Relaxed point defects in Th2Ba2SbAs3 (R-3m)

Each is one defect in a periodic cell, named by the atoms that it adds and removes. Nearby atoms may have rearranged, and its site needn't be the most stable one. Unless it was free, the lattice is the bulk crystal's, which may come from another functional.

Th in place of one As atom (As23Ba16Sb8Th17, charge +5, atomic moments summing to 0.9 μB), loosely relaxed in r2SCAN+rVV10:
64
Lattice="-8.9557 -5.1706 7.6442 0 10.3412 7.6442 -8.9557 5.1706 -7.6442" pbc="T T T"
Sb -8.951 5.154 -1.784
As -11.203 1.261 -1.664
As -6.701 1.261 -1.67
As -2.222 1.259 -1.651
As -13.424 5.14 -1.655
As -15.679 1.257 -1.629
As -4.455 5.158 -1.61
As -11.106 9.005 -1.64
As -8.641 12.605 -1.462
Th -6.778 10.169 -0.842
Th -13.384 0.078 -0.073
Th -11.216 3.793 -0.082
Th -6.726 3.823 -0.044
Th -11.176 11.557 -0.005
Th -9.214 7.539 0.114
Th -6.719 12.522 0.786
As -6.711 6.545 1.411
As -8.961 2.552 1.514
As -11.286 6.4 1.609
Sb -8.806 10.266 1.62
Sb -13.453 2.593 1.704
Sb -4.467 2.552 1.669
As -15.674 -0.602 1.998
Ba -13.323 5.226 3.615
Ba -6.712 1.246 3.745
Ba -11.194 1.264 3.742
Ba -2.236 1.253 3.767
Ba -8.939 5.097 3.785
Ba -4.48 5.096 3.797
Ba -11.231 9.015 3.817
Ba -6.722 8.973 3.833
Ba -13.375 -2.526 3.927
Ba -9.023 12.881 3.868
Ba -15.643 1.643 4.074
Sb -8.971 -0.012 5.846
Sb -4.416 7.69 5.862
As -11.291 3.842 6.002
As -6.72 3.869 5.984
Sb -13.678 7.592 5.994
As -8.991 7.69 5.987
Th -8.897 2.581 7.545
Th -11.169 -1.366 7.574
Th -6.698 -1.279 7.562
Th -4.529 2.565 7.555
Th -6.712 6.439 7.601
Th -11.196 6.452 7.565
Th -8.94 10.292 7.601
Th -4.478 10.289 7.605
Th -8.983 -5.002 7.662
Th -13.162 2.33 7.745
As -13.69 5.136 8.99
As -11.262 8.989 9.147
As -2.171 8.99 9.139
As -8.956 -2.529 9.215
As -6.735 1.281 9.187
As -4.456 5.124 9.189
As -6.706 9.005 9.159
As -11.095 1.232 9.262
Sb -8.997 5.138 9.322
Ba -9.039 -0.001 11.27
Ba -6.722 3.874 11.413
Ba -8.94 7.747 11.389
Ba -4.492 7.746 11.385
Ba -11.174 3.873 11.455

Th in place of one As atom (As23Ba16Sb8Th17, charge +7), loosely relaxed in r2SCAN+rVV10:
64
Lattice="-8.9557 -5.1706 7.6442 0 10.3412 7.6442 -8.9557 5.1706 -7.6442" pbc="T T T"
Ba -9.016 2.593 -3.828
Sb -8.953 5.269 -1.769
As -11.193 1.289 -1.673
As -6.713 1.323 -1.673
As -15.671 1.284 -1.607
As -2.259 1.288 -1.647
As -13.427 5.17 -1.607
As -4.443 5.21 -1.618
As -11.186 9.026 -1.599
As -8.913 12.91 -1.569
Th -6.612 9.068 -0.193
Th -13.366 0.088 -0.091
Th -11.238 3.776 -0.093
Th -6.725 3.829 -0.095
Th -9.561 7.485 0.207
As -6.701 6.706 1.298
As -8.937 2.627 1.496
Sb -8.838 10.27 1.536
Sb -13.437 2.583 1.734
Sb -4.503 2.628 1.662
As -11.444 6.289 1.75
As -15.666 -0.929 1.771
Ba -11.144 1.267 3.742
Ba -13.378 -2.549 3.842
Ba -6.715 1.263 3.758
Ba -2.292 1.278 3.771
Ba -15.653 1.36 3.824
Ba -17.848 5.142 3.843
Ba -13.447 5.136 3.79
Ba -8.941 5.11 3.828
Ba -4.464 5.118 3.846
Ba -11.232 9.075 3.823
Ba -6.771 9.072 3.922
Sb -4.49 7.752 5.842
Sb -8.964 0.005 5.886
Sb -13.538 7.665 5.907
As -11.2 3.837 6.021
As -6.719 3.889 6.001
As -8.976 7.735 5.98
Th -9.024 -5.033 7.611
Th -11.102 -1.422 7.612
Th -6.701 -1.302 7.591
Th -8.801 2.568 7.614
Th -4.61 2.574 7.607
Th -11.144 6.493 7.562
Th -6.717 6.47 7.634
Th -2.298 6.49 7.616
Th -8.946 10.336 7.618
Th -4.496 10.331 7.628
Th -12.788 2.216 7.809
Th -15.747 7.166 7.917
As -13.597 5.062 9.007
As -11.228 9.011 9.14
As -4.457 5.171 9.189
As -6.724 9.044 9.169
As -2.236 9.028 9.174
As -8.924 -2.561 9.275
As -6.713 1.256 9.267
Sb -9.004 5.157 9.325
As -10.899 1.106 9.421
Ba -6.724 3.921 11.427
Ba -8.935 7.768 11.405
Ba -4.523 7.781 11.403
Ba -11.14 3.881 11.508

Th in place of one As atom (As23Ba16Sb8Th17, charge +2, atomic moments summing to 0.3 μB), loosely relaxed in r2SCAN+rVV10:
64
Lattice="-8.9557 -5.1706 7.6442 0 10.3412 7.6442 -8.9557 5.1706 -7.6442" pbc="T T T"
Ba -6.704 6.485 -3.777
Ba -8.887 10.32 -3.747
Sb -8.994 5.139 -1.777
As -11.189 1.289 -1.651
As -15.669 1.3 -1.598
As -6.714 1.303 -1.637
As -2.263 1.286 -1.646
As -4.406 5.086 -1.627
As -13.444 5.166 -1.603
As -11.262 9.042 -1.612
As -9.024 13.029 -1.639
Th -6.664 9.157 -0.279
Th -11.235 3.797 -0.052
Th -6.713 3.861 -0.09
Th -13.401 0.045 -0.04
Th -15.661 3.861 -0.009
Th -9.402 7.536 0.118
As -6.708 6.633 1.378
As -8.938 2.613 1.544
Sb -8.878 10.297 1.598
As -15.693 -1.086 1.728
Sb -4.497 2.612 1.699
As -11.376 6.362 1.721
Sb -13.437 2.586 1.758
Ba -11.154 1.257 3.765
Ba -6.716 1.274 3.776
Ba -2.27 1.272 3.784
Ba -8.932 5.16 3.798
Ba -4.482 5.168 3.807
Ba -11.185 9.093 3.79
Ba -8.989 12.908 3.776
Ba -13.462 5.145 3.868
Ba -6.751 9.066 3.871
Sb -13.397 7.811 5.844
Sb -8.94 -0.005 5.894
Sb -4.488 7.765 5.861
As -11.118 3.847 6.02
As -6.721 3.896 5.997
As -8.959 7.751 6.003
Th -8.998 -5.097 7.628
Th -11.123 -1.398 7.619
Th -8.839 2.573 7.626
Th -4.576 2.58 7.621
Th -11.189 6.464 7.571
Th -6.715 6.478 7.63
Th -2.249 6.478 7.596
Th -8.96 10.338 7.617
Th -4.488 10.339 7.625
Th -12.964 2.286 7.735
Th -15.708 6.951 7.718
As -13.521 5.104 9.066
As -4.475 5.193 9.195
As -11.203 9.019 9.192
As -6.719 9.047 9.205
As -2.264 9.037 9.205
As -8.937 -2.562 9.272
As -6.715 1.279 9.267
Sb -8.977 5.175 9.336
As -10.975 1.17 9.371
Ba -6.718 3.913 11.437
Ba -13.42 7.746 11.439
Ba -8.95 7.754 11.431
Ba -4.496 7.758 11.432
Ba -11.193 3.894 11.453

Th in place of one As atom (As23Ba16Sb8Th17, charge +4, atomic moments summing to 0.6 μB), loosely relaxed in r2SCAN+rVV10:
64
Lattice="-8.9557 -5.1706 7.6442 0 10.3412 7.6442 -8.9557 5.1706 -7.6442" pbc="T T T"
Ba -4.428 2.63 -3.719
Sb -8.949 5.141 -1.773
As -11.197 1.262 -1.663
As -6.706 1.256 -1.658
As -13.422 5.144 -1.653
As -15.683 1.256 -1.625
As -2.226 1.254 -1.649
As -4.455 5.132 -1.613
As -11.081 9.014 -1.625
As -8.666 12.631 -1.482
Th -6.835 10.15 -0.887
Th -13.378 0.091 -0.068
Th -11.211 3.799 -0.075
Th -6.724 3.819 -0.033
Th -11.175 11.574 -0.008
Th -9.192 7.519 0.133
Th -6.663 12.514 0.729
As -8.961 2.545 1.527
As -6.709 6.508 1.454
As -11.298 6.394 1.618
Sb -8.81 10.281 1.62
Sb -4.462 2.546 1.679
Sb -13.446 2.596 1.707
As -15.701 -0.617 2.005
Ba -11.193 1.255 3.74
Ba -13.355 5.208 3.651
Ba -6.709 1.244 3.75
Ba -2.225 1.26 3.777
Ba -8.939 5.097 3.788
Ba -4.472 5.098 3.797
Ba -11.222 9.019 3.808
Ba -6.71 8.976 3.821
Ba -9.021 12.892 3.866
Ba -15.637 1.66 4.086
Sb -8.965 -0.016 5.849
Sb -4.422 7.694 5.862
As -11.256 3.836 5.991
As -6.715 3.868 5.985
Sb -13.624 7.647 5.961
As -8.986 7.695 5.988
Th -11.171 -1.364 7.579
Th -6.697 -1.283 7.57
Th -8.909 2.582 7.551
Th -4.514 2.57 7.561
Th -11.201 6.437 7.558
Th -6.714 6.437 7.601
Th -8.947 10.289 7.602
Th -4.476 10.288 7.609
Th -8.978 -5.019 7.678
Th -13.221 2.357 7.691
As -13.683 5.133 8.978
As -8.96 -2.527 9.205
As -11.127 1.258 9.234
As -6.724 1.287 9.175
As -4.459 5.135 9.189
As -11.269 8.979 9.152
As -6.71 9.003 9.166
As -2.189 8.997 9.16
Sb -8.996 5.145 9.323
Ba -9.053 0.01 11.239
Ba -6.725 3.875 11.409
Ba -8.946 7.743 11.396
Ba -4.491 7.744 11.396
Ba -11.155 3.853 11.462

Th in place of one As atom (As23Ba16Sb8Th17, charge +6, atomic moments summing to 0.3 μB), loosely relaxed in r2SCAN+rVV10:
64
Lattice="-8.9557 -5.1706 7.6442 0 10.3412 7.6442 -8.9557 5.1706 -7.6442" pbc="T T T"
Sb -8.986 5.198 -1.772
As -11.194 1.28 -1.669
As -6.714 1.313 -1.679
As -15.669 1.287 -1.604
As -2.256 1.28 -1.648
As -4.41 5.148 -1.617
As -13.435 5.165 -1.603
As -11.219 9.037 -1.613
As -8.915 12.921 -1.561
Th -6.616 9.137 -0.208
Th -13.37 0.086 -0.078
Th -11.248 3.772 -0.076
Th -6.721 3.827 -0.102
Th -9.553 7.482 0.147
As -6.703 6.714 1.242
As -8.934 2.616 1.505
Sb -8.875 10.275 1.537
Sb -13.442 2.569 1.744
Sb -4.504 2.614 1.671
As -11.427 6.304 1.74
As -15.669 -0.908 1.803
Ba -11.138 1.256 3.742
Ba -13.377 -2.561 3.836
Ba -6.717 1.265 3.764
Ba -2.292 1.272 3.774
Ba -13.478 5.11 3.828
Ba -8.935 5.12 3.814
Ba -4.468 5.129 3.826
Ba -11.24 9.066 3.82
Ba -9.018 12.918 3.808
Ba -15.654 1.421 3.917
Ba -17.821 5.122 3.866
Ba -6.767 9.074 3.895
Sb -4.493 7.756 5.832
Sb -8.955 -0.001 5.895
Sb -13.538 7.674 5.921
As -11.151 3.843 6.01
As -6.715 3.895 5.995
As -8.969 7.739 5.972
Th -9.02 -5.034 7.621
Th -11.106 -1.422 7.617
Th -6.702 -1.305 7.611
Th -8.801 2.569 7.617
Th -4.608 2.571 7.61
Th -11.143 6.486 7.561
Th -6.719 6.477 7.625
Th -2.303 6.493 7.609
Th -8.942 10.33 7.616
Th -4.5 10.33 7.622
Th -12.801 2.222 7.747
Th -15.749 7.193 7.94
As -13.556 5.088 9.016
As -11.217 9.011 9.144
As -4.467 5.174 9.192
As -6.72 9.044 9.176
As -2.246 9.031 9.176
As -8.926 -2.569 9.277
As -6.71 1.263 9.265
Sb -8.989 5.162 9.331
As -10.92 1.125 9.401
Ba -6.725 3.914 11.436
Ba -8.935 7.767 11.409
Ba -4.519 7.777 11.409
Ba -11.143 3.878 11.491

Th in place of one Sb atom (As24Ba16Sb7Th17, charge +1, atomic moments summing to 0.9 μB), loosely relaxed in r2SCAN+rVV10:
64
Lattice="-8.9557 -5.1706 7.6442 0 10.3412 7.6442 -8.9557 5.1706 -7.6442" pbc="T T T"
Th -8.954 5.17 -7.635
Ba -8.956 2.711 -3.655
Ba -11.078 6.404 -3.652
Ba -6.824 6.405 -3.656
As -11.252 1.206 -1.681
As -6.658 1.212 -1.678
As -13.534 5.161 -1.671
As -4.38 5.163 -1.671
As -11.243 9.154 -1.684
As -6.667 9.154 -1.683
As -15.688 1.289 -1.617
As -2.224 1.289 -1.616
As -8.957 12.944 -1.608
Th -11.576 3.654 -0.075
Th -6.335 3.656 -0.065
Th -8.953 5.208 -0.105
Th -8.957 8.183 -0.075
As -8.962 2.67 1.419
As -11.124 6.417 1.43
As -6.784 6.414 1.441
Sb -13.613 2.472 1.826
Sb -4.294 2.466 1.826
Sb -8.956 10.561 1.818
Ba -11.181 1.3 3.739
Ba -6.722 1.293 3.745
Ba -11.193 9.036 3.741
Ba -6.719 9.038 3.74
Ba -13.428 5.168 3.754
Ba -4.487 5.165 3.752
Ba -8.956 5.162 3.877
Sb -8.955 0.013 5.835
Sb -4.492 7.749 5.833
Sb -13.42 7.751 5.834
As -11.181 3.886 5.98
As -6.731 3.885 5.979
As -8.957 7.742 5.981
Th -4.505 2.598 7.548
Th -8.957 10.31 7.544
Th -11.129 -1.316 7.613
Th -6.786 -1.317 7.617
Th -13.407 2.598 7.55
Th -8.956 2.585 7.596
Th -15.657 6.534 7.617
Th -11.195 6.462 7.596
Th -6.718 6.462 7.596
Th -2.256 6.532 7.618
Th -13.49 10.292 7.614
Th -4.422 10.292 7.613
As -11.199 1.299 9.172
As -6.713 1.3 9.173
As -13.429 5.159 9.17
As -4.486 5.157 9.17
As -11.186 9.047 9.171
As -6.727 9.046 9.169
As -8.957 -2.588 9.28
Sb -8.956 5.167 9.332
As -15.682 9.06 9.278
As -2.23 9.058 9.28
Ba -8.956 0.064 11.399
Ba -11.189 3.879 11.421
Ba -6.721 3.88 11.421
Ba -13.381 7.728 11.396
Ba -4.531 7.726 11.395
Ba -8.958 7.75 11.419

Th in place of one Sb atom (As24Ba16Sb7Th17, charge +3, atomic moments summing to 1.1 μB), loosely relaxed in r2SCAN+rVV10:
64
Lattice="-8.9557 -5.1706 7.6442 0 10.3412 7.6442 -8.9557 5.1706 -7.6442" pbc="T T T"
Th -8.956 5.171 -7.631
Ba -8.957 2.74 -3.659
Ba -11.051 6.386 -3.653
Ba -6.86 6.387 -3.655
As -11.25 1.209 -1.67
As -6.663 1.21 -1.668
As -13.529 5.164 -1.681
As -4.388 5.164 -1.679
As -11.241 9.151 -1.682
As -6.673 9.151 -1.682
As -15.682 1.29 -1.59
As -2.231 1.289 -1.59
As -8.957 12.94 -1.588
Th -11.558 3.664 -0.169
Th -6.356 3.662 -0.161
Th -8.956 8.162 -0.188
Th -8.958 5.188 0.309
As -8.956 2.615 1.485
As -11.176 6.448 1.496
As -6.74 6.449 1.496
Sb -13.579 2.506 1.793
Sb -4.332 2.503 1.794
Sb -8.957 10.494 1.792
Ba -11.188 1.296 3.761
Ba -6.725 1.296 3.761
Ba -13.428 5.176 3.764
Ba -4.485 5.174 3.764
Ba -11.199 9.034 3.759
Ba -6.714 9.036 3.761
Ba -8.955 5.163 3.989
Sb -8.957 0.02 5.851
Sb -13.418 7.749 5.857
Sb -4.494 7.748 5.857
As -11.189 3.883 6.007
As -6.725 3.883 6.007
As -8.957 7.748 6.006
Th -11.114 -1.313 7.63
Th -6.801 -1.313 7.631
Th -13.386 2.614 7.569
Th -8.957 2.587 7.622
Th -4.528 2.614 7.569
Th -15.653 6.543 7.63
Th -11.193 6.464 7.628
Th -6.72 6.464 7.627
Th -2.261 6.543 7.631
Th -13.501 10.279 7.633
Th -8.956 10.278 7.575
Th -4.412 10.279 7.632
As -11.208 1.301 9.181
As -6.706 1.3 9.18
As -13.435 5.155 9.18
As -4.48 5.155 9.179
As -11.188 9.053 9.185
As -6.726 9.052 9.185
As -8.959 -2.59 9.294
As -15.688 9.056 9.303
As -2.225 9.057 9.303
Sb -8.956 5.167 9.355
Ba -8.957 0.09 11.387
Ba -11.191 3.882 11.438
Ba -6.722 3.881 11.439
Ba -13.364 7.712 11.391
Ba -8.957 7.747 11.441
Ba -4.549 7.712 11.39

Th in place of one Sb atom (As24Ba16Sb7Th17, charge +5), loosely relaxed in r2SCAN+rVV10:
64
Lattice="-8.9557 -5.1706 7.6442 0 10.3412 7.6442 -8.9557 5.1706 -7.6442" pbc="T T T"
Ba -8.953 2.71 -3.705
Ba -11.058 6.391 -3.701
Ba -6.846 6.391 -3.703
As -11.251 1.207 -1.696
As -6.661 1.201 -1.692
As -13.515 5.168 -1.703
As -4.397 5.168 -1.704
As -6.679 9.144 -1.707
As -11.239 9.151 -1.705
As -15.679 1.291 -1.59
As -2.234 1.292 -1.598
As -8.956 12.938 -1.593
Th -8.963 8.267 -0.255
Th -11.624 3.615 -0.227
Th -6.279 3.608 -0.225
Th -0.003 0.002 -0.004
Th -8.949 5.187 0.536
As -8.953 2.596 1.407
As -6.71 6.448 1.437
As -11.192 6.457 1.422
Sb -13.568 2.521 1.784
Sb -4.337 2.516 1.785
Sb -8.958 10.472 1.783
Ba -13.432 5.192 3.748
Ba -4.477 5.191 3.744
Ba -6.704 9.033 3.745
Ba -11.185 1.287 3.75
Ba -6.722 1.287 3.752
Ba -11.21 9.034 3.751
Ba -8.956 5.168 4.073
Sb -8.954 0.028 5.836
Sb -13.418 7.748 5.846
Sb -4.498 7.746 5.845
As -11.185 3.881 5.984
As -6.727 3.885 5.982
As -8.955 7.742 5.984
Th -13.348 2.638 7.544
Th -4.572 2.639 7.543
Th -8.959 10.226 7.548
Th -11.099 -1.317 7.613
Th -6.809 -1.314 7.613
Th -8.956 2.589 7.619
Th -11.198 6.463 7.623
Th -6.715 6.462 7.627
Th -15.652 6.555 7.618
Th -2.262 6.561 7.618
Th -13.507 10.274 7.62
Th -4.4 10.271 7.62
As -11.214 1.302 9.154
As -6.697 1.302 9.16
As -13.44 5.15 9.157
As -4.47 5.149 9.158
As -11.183 9.055 9.165
As -6.731 9.058 9.16
As -8.956 -2.586 9.283
Sb -8.958 5.17 9.34
As -15.689 9.052 9.29
As -2.225 9.054 9.298
Ba -8.959 0.116 11.356
Ba -11.19 3.882 11.429
Ba -6.724 3.888 11.428
Ba -13.35 7.703 11.365
Ba -8.953 7.745 11.432
Ba -4.57 7.703 11.367

Th in place of one Sb atom (As24Ba16Sb7Th17, charge +7), loosely relaxed in r2SCAN+rVV10:
64
Lattice="-8.9557 -5.1706 7.6442 0 10.3412 7.6442 -8.9557 5.1706 -7.6442" pbc="T T T"
Ba -8.955 2.767 -3.73
Ba -11.032 6.363 -3.671
Ba -6.874 6.362 -3.695
As -11.214 1.305 -1.68
As -6.699 1.305 -1.675
As -13.487 5.155 -1.678
As -4.439 5.154 -1.68
As -11.199 9.098 -1.673
As -6.725 9.077 -1.678
As -15.658 1.304 -1.584
As -2.257 1.304 -1.587
As -8.957 12.923 -1.586
Th -11.78 3.569 -0.035
Th -6.113 3.552 -0.021
Th -8.935 5.112 0.046
Th -8.967 8.395 -0.043
As -11.049 6.369 1.289
As -6.848 6.367 1.319
As -8.953 2.716 1.367
Sb -13.687 2.434 1.89
Sb -4.202 2.423 1.9
Sb -8.957 10.621 1.864
Ba -11.182 1.269 3.764
Ba -6.726 1.272 3.763
Ba -13.444 5.186 3.765
Ba -4.466 5.184 3.766
Ba -11.217 9.062 3.759
Ba -6.696 9.063 3.759
Ba -8.958 5.178 3.949
Sb -8.954 0.017 5.844
Sb -13.413 7.75 5.831
Sb -4.502 7.751 5.831
As -11.182 3.885 5.96
As -6.734 3.888 5.96
As -8.958 7.752 5.958
Th -13.341 2.64 7.537
Th -4.578 2.644 7.537
Th -8.956 10.245 7.534
Th -11.069 -1.315 7.626
Th -6.84 -1.312 7.628
Th -8.957 2.592 7.612
Th -11.189 6.464 7.61
Th -6.725 6.465 7.611
Th -15.633 6.572 7.609
Th -2.284 6.577 7.613
Th -4.395 10.247 7.619
Th -13.514 10.25 7.617
As -11.227 1.297 9.15
As -13.45 5.143 9.142
As -4.466 5.145 9.146
As -11.177 9.073 9.143
As -6.737 9.074 9.141
As -6.686 1.298 9.156
As -8.958 -2.611 9.298
Sb -8.958 5.171 9.328
As -15.693 9.056 9.279
As -2.218 9.062 9.286
Ba -8.96 0.096 11.377
Ba -11.184 3.885 11.417
Ba -6.732 3.889 11.419
Ba -13.351 7.713 11.371
Ba -8.955 7.739 11.422
Ba -4.565 7.716 11.373
Th -8.956 5.175 15.254

Th in place of one Sb atom (As24Ba16Sb7Th17, charge -1), relaxed in r2SCAN+rVV10:
64
Lattice="-8.9557 -5.1706 7.6442 0 10.3412 7.6442 -8.9557 5.1706 -7.6442" pbc="T T T"
Ba -13.385 2.615 -3.812
Ba -4.527 2.617 -3.811
Ba -8.955 10.299 -3.821
Th -8.957 5.151 -1.877
As -15.657 1.302 -1.616
As -11.185 1.269 -1.604
As -6.726 1.271 -1.602
As -2.254 1.303 -1.616
As -13.433 5.196 -1.627
As -4.477 5.196 -1.625
As -11.214 9.056 -1.611
As -6.695 9.059 -1.61
As -8.955 12.919 -1.613
Th -8.956 0.006 0.008
Th -11.085 3.928 -0.006
Th -6.835 3.936 -0.012
Th -8.953 7.611 -0.04
Th -13.424 7.753 -0.002
Th -4.487 7.754 -0.002
As -8.955 2.542 1.665
Sb -13.372 2.634 1.668
Sb -4.545 2.635 1.664
As -11.218 6.47 1.655
As -6.691 6.47 1.657
Sb -8.956 10.234 1.657
Ba -15.573 1.357 3.735
Ba -2.34 1.359 3.737
Ba -8.955 12.782 3.72
Ba -8.956 -2.578 3.819
Ba -11.196 1.302 3.814
Ba -6.717 1.3 3.815
Ba -13.431 5.17 3.82
Ba -8.956 5.177 3.839
Ba -4.479 5.171 3.82
Ba -11.186 9.044 3.818
Ba -6.725 9.046 3.818
Ba -2.246 9.047 3.812
Sb -8.957 0.018 5.888
Sb -13.427 7.757 5.894
Sb -4.484 7.757 5.894
As -11.184 3.885 6.058
As -6.726 3.885 6.056
As -8.955 7.744 6.061
Th -11.206 -1.277 7.61
Th -6.707 -1.277 7.608
Th -8.955 2.585 7.648
Th -15.666 6.442 7.612
Th -2.245 6.443 7.611
Th -11.198 6.465 7.65
Th -6.713 6.464 7.65
Th -13.418 10.345 7.619
Th -4.494 10.345 7.619
As -8.957 -2.552 9.184
As -11.186 1.281 9.238
As -6.725 1.28 9.238
As -13.441 5.186 9.239
As -4.469 5.185 9.238
As -15.666 9.038 9.203
As -11.214 9.041 9.244
As -6.698 9.042 9.244
As -2.246 9.038 9.205
Sb -8.956 5.172 9.39
Ba -6.709 3.876 11.455
Th -8.956 5.175 15.278

Th in place of one Sb atom (As24Ba16Sb7Th17, charge +2, atomic moments summing to 0.6 μB), loosely relaxed in r2SCAN+rVV10:
64
Lattice="-8.9557 -5.1706 7.6442 0 10.3412 7.6442 -8.9557 5.1706 -7.6442" pbc="T T T"
Ba -11.074 6.341 -3.719
Ba -6.836 6.343 -3.723
As -15.649 1.354 -1.642
As -11.216 1.372 -1.621
As -6.692 1.383 -1.63
As -2.262 1.354 -1.639
As -4.402 5.245 -1.619
As -13.515 5.253 -1.622
As -11.127 8.992 -1.613
As -6.783 8.991 -1.614
As -8.954 12.935 -1.642
Th -8.962 3.044 -1.158
Th -13.449 0.054 -0.042
Th -4.46 0.054 -0.04
Th -8.955 7.645 -0.04
Th -11.474 4.07 0.088
Th -6.436 4.058 0.093
As -8.962 2.652 1.621
As -11.237 6.559 1.61
As -6.676 6.552 1.612
Sb -8.958 10.242 1.626
Sb -13.56 2.574 1.819
Sb -4.352 2.573 1.825
Ba -8.951 13.031 3.287
Ba -13.437 -2.518 3.789
Ba -8.955 -2.545 3.807
Ba -4.466 -2.515 3.791
Ba -11.192 1.358 3.799
Ba -6.723 1.358 3.802
Ba -13.475 5.201 3.833
Ba -8.959 5.239 3.818
Ba -4.429 5.202 3.836
Ba -11.183 9.115 3.805
Ba -6.731 9.114 3.802
Sb -8.958 0.048 5.87
Sb -13.423 7.805 5.874
Sb -4.492 7.808 5.876
As -11.179 3.932 6.02
As -6.734 3.935 6.018
As -8.956 7.766 6.029
Th -15.663 6.454 7.541
Th -2.247 6.455 7.539
Th -11.134 -1.259 7.643
Th -6.775 -1.258 7.642
Th -8.956 2.629 7.628
Th -13.387 2.659 7.634
Th -4.528 2.66 7.635
Th -11.214 6.478 7.626
Th -6.7 6.478 7.628
Th -8.955 10.165 7.717
As -15.653 9.084 9.123
As -2.256 9.082 9.12
As -11.179 1.321 9.217
As -6.734 1.322 9.219
As -13.457 5.233 9.209
As -4.454 5.235 9.208
As -11.235 9.076 9.229
As -6.676 9.078 9.228
As -8.956 -2.6 9.255
Sb -8.957 5.217 9.362
Ba -8.955 0.014 11.43
Ba -11.201 3.916 11.428
Ba -6.709 3.918 11.428
Th -8.954 5.223 15.176

Th in place of one Sb atom (As24Ba16Sb7Th17, charge +4, atomic moments summing to 1.4 μB), loosely relaxed in r2SCAN+rVV10:
64
Lattice="-8.9557 -5.1706 7.6442 0 10.3412 7.6442 -8.9557 5.1706 -7.6442" pbc="T T T"
Th -8.957 5.17 -7.623
Ba -8.956 2.749 -3.629
Ba -11.041 6.376 -3.621
Ba -6.868 6.377 -3.624
As -11.258 1.22 -1.654
As -6.656 1.22 -1.651
As -13.523 5.156 -1.656
As -4.394 5.156 -1.655
As -11.233 9.146 -1.659
As -6.683 9.144 -1.66
As -15.678 1.292 -1.575
As -2.235 1.292 -1.578
As -8.957 12.938 -1.577
Th -11.642 3.619 -0.072
Th -6.269 3.616 -0.066
Th -8.958 8.264 -0.086
Th -8.956 5.197 0.023
As -8.956 2.69 1.367
As -11.124 6.412 1.393
As -6.791 6.411 1.395
Sb -13.641 2.463 1.844
Sb -4.267 2.458 1.846
Sb -8.957 10.573 1.839
Ba -11.186 1.283 3.768
Ba -6.725 1.283 3.768
Ba -13.434 5.181 3.767
Ba -4.478 5.178 3.767
Ba -11.207 9.038 3.761
Ba -6.707 9.04 3.761
Ba -8.957 5.17 3.935
Sb -8.956 0.02 5.848
Sb -13.416 7.748 5.847
Sb -4.498 7.747 5.845
As -11.182 3.885 5.984
As -6.733 3.886 5.983
As -8.956 7.744 5.982
Th -11.088 -1.314 7.635
Th -6.825 -1.314 7.637
Th -13.368 2.625 7.561
Th -8.957 2.589 7.615
Th -4.548 2.626 7.56
Th -11.191 6.463 7.615
Th -6.723 6.462 7.616
Th -15.64 6.563 7.632
Th -2.274 6.565 7.632
Th -13.508 10.259 7.636
Th -8.957 10.262 7.557
Th -4.403 10.257 7.634
As -11.21 1.303 9.18
As -6.704 1.302 9.182
As -13.433 5.155 9.178
As -4.48 5.155 9.178
As -11.18 9.052 9.183
As -6.734 9.053 9.181
As -8.958 -2.594 9.316
Sb -8.957 5.169 9.347
As -15.692 9.057 9.316
As -2.222 9.058 9.318
Ba -8.958 0.091 11.4
Ba -11.187 3.883 11.441
Ba -6.727 3.884 11.441
Ba -13.364 7.714 11.401
Ba -8.956 7.741 11.445
Ba -4.552 7.714 11.401

Th in place of one Sb atom (As24Ba16Sb7Th17, charge +6, atomic moments summing to 0.3 μB), loosely relaxed in r2SCAN+rVV10:
64
Lattice="-8.9557 -5.1706 7.6442 0 10.3412 7.6442 -8.9557 5.1706 -7.6442" pbc="T T T"
Ba -8.954 2.751 -3.687
Ba -11.042 6.375 -3.675
Ba -6.863 6.375 -3.683
As -11.241 1.232 -1.686
As -6.67 1.231 -1.681
As -13.511 5.163 -1.69
As -4.408 5.162 -1.689
As -11.225 9.131 -1.686
As -6.693 9.12 -1.689
As -15.673 1.296 -1.581
As -2.239 1.296 -1.584
As -8.956 12.933 -1.582
Th -11.725 3.571 -0.14
Th -6.179 3.562 -0.131
Th -8.962 8.373 -0.144
Th 0 0.001 -0.001
Th -8.947 5.162 0.266
As -11.126 6.415 1.349
As -8.955 2.655 1.363
As -6.779 6.414 1.368
Sb -13.634 2.476 1.837
Sb -4.267 2.47 1.842
Sb -8.957 10.563 1.837
Ba -11.18 1.277 3.753
Ba -6.729 1.278 3.754
Ba -13.437 5.195 3.752
Ba -4.475 5.193 3.752
Ba -11.218 9.04 3.753
Ba -6.695 9.041 3.752
Ba -8.957 5.17 3.988
Sb -8.956 0.024 5.837
Sb -13.415 7.746 5.835
Sb -4.499 7.746 5.835
As -11.179 3.885 5.964
As -6.736 3.887 5.963
As -8.957 7.739 5.959
Th -13.337 2.646 7.537
Th -4.581 2.648 7.536
Th -8.957 10.223 7.536
Th -11.077 -1.314 7.619
Th -6.832 -1.312 7.619
Th -8.957 2.591 7.61
Th -11.191 6.463 7.61
Th -6.723 6.464 7.611
Th -15.635 6.575 7.616
Th -2.278 6.578 7.617
Th -4.393 10.249 7.62
Th -13.514 10.252 7.619
As -11.219 1.302 9.154
As -6.694 1.302 9.156
As -13.44 5.148 9.151
As -4.473 5.149 9.152
As -11.179 9.058 9.155
As -6.734 9.059 9.153
As -8.956 -2.595 9.299
Sb -8.957 5.17 9.334
As -15.689 9.054 9.3
As -2.221 9.056 9.306
Ba -8.958 0.111 11.369
Ba -11.187 3.884 11.428
Ba -6.726 3.886 11.428
Ba -13.346 7.703 11.372
Ba -8.955 7.744 11.431
Ba -4.569 7.705 11.372
